Relaxed point defects in SiSr23O24 (Pm)

Each is one defect in a periodic cell, named by the atoms that it adds and removes. Nearby atoms may have rearranged, and its site needn't be the most stable one. Unless it was free, the lattice is the bulk crystal's, which may come from another functional.

One Sr vacancy (O48Si2Sr45), relaxed in r2SCAN:
95
Lattice="7.2876 -7.3046 0.0371 7.2876 7.3046 0.0371 14.7617 0 15.5432" pbc="T T T"
O 8.283 -6.234 0.044
O 8.283 -1.071 0.044
Sr 7.123 3.652 0.037
O 13.524 -1.03 0.132
O 6.237 1.03 0.094
O 8.824 1.534 0.248
O 8.824 5.77 0.248
Si 7.655 0.347 0.559
Si 7.655 6.957 0.559
O 7.493 0.145 2.242
O 14.78 -0.145 2.279
Sr 9.261 -5.378 2.45
Sr 9.261 -1.927 2.45
O 7.351 -3.652 2.508
Sr 5.538 -1.817 2.462
O 3.736 0.03 2.531
Sr 12.825 1.817 2.499
Sr 5.466 1.914 2.546
Sr 12.753 -1.914 2.583
O 11.024 -0.03 2.568
O 7.385 3.652 2.576
O 11.005 3.652 2.64
Sr 9.272 1.88 2.736
Sr 9.272 5.424 2.736
O 11.001 -3.652 2.916
O 12.878 -5.503 5.142
O 9.16 -1.796 5.089
O 12.878 -1.802 5.142
O 12.853 1.804 5.106
O 16.448 1.796 5.126
Sr 14.674 3.652 5.147
O 12.853 5.5 5.106
Sr 10.991 -3.652 5.245
Sr 14.641 -3.652 5.237
O 16.493 -1.825 5.22
Sr 7.383 -0.01 5.183
Sr 11.033 -0.032 5.177
Sr 14.67 0.01 5.22
Sr 18.321 0.032 5.215
O 9.205 1.825 5.183
Sr 11.082 3.652 5.22
O 7.382 -0.002 7.641
O 11.026 -3.652 7.73
O 11.032 -0.006 7.749
O 14.669 0.002 7.678
O 11.038 3.652 7.736
O 14.666 3.652 7.744
Sr 12.849 -5.481 7.789
O 14.673 -3.652 7.789
Sr 9.196 -1.829 7.757
Sr 12.849 -1.824 7.789
Sr 16.51 -1.829 7.814
O 18.32 0.006 7.786
Sr 9.222 1.829 7.777
Sr 12.847 1.834 7.793
Sr 16.484 1.829 7.794
Sr 12.847 5.47 7.793
O 12.869 -1.823 10.326
Sr 14.674 0.016 10.312
Sr 21.962 -0.016 10.349
O 12.835 1.84 10.339
O 16.487 1.817 10.322
Sr 18.3 3.652 10.342
O 16.487 5.488 10.322
O 16.508 -5.473 10.378
Sr 14.67 -3.652 10.38
O 16.508 -1.831 10.378
O 20.122 -1.84 10.376
Sr 11.032 -0.021 10.375
Sr 18.32 0.021 10.412
O 20.156 1.823 10.363
Sr 14.69 3.652 10.408
Sr 18.325 -3.652 10.466
O 14.68 -0.011 12.663
O 21.967 0.011 12.7
O 18.327 3.652 12.672
Sr 16.43 -1.729 12.943
Sr 20.22 -5.555 13.033
O 18.219 -3.652 12.996
O 21.977 -3.652 13.036
Sr 20.22 -1.749 13.033
O 18.337 0.026 13.042
Sr 23.717 1.729 12.98
Sr 20.142 1.851 12.986
Sr 20.142 5.453 12.986
Sr 23.8 -1.834 13.096
O 25.625 -0.026 13.079
Sr 16.512 1.834 13.059
O 21.98 3.652 13.1
Sr 21.839 -3.652 15.519
Sr 18.557 0.021 15.542
Sr 25.506 3.652 15.525
O 19.873 -2.017 15.561
Sr 25.845 -0.021 15.579
O 27.161 2.017 15.598
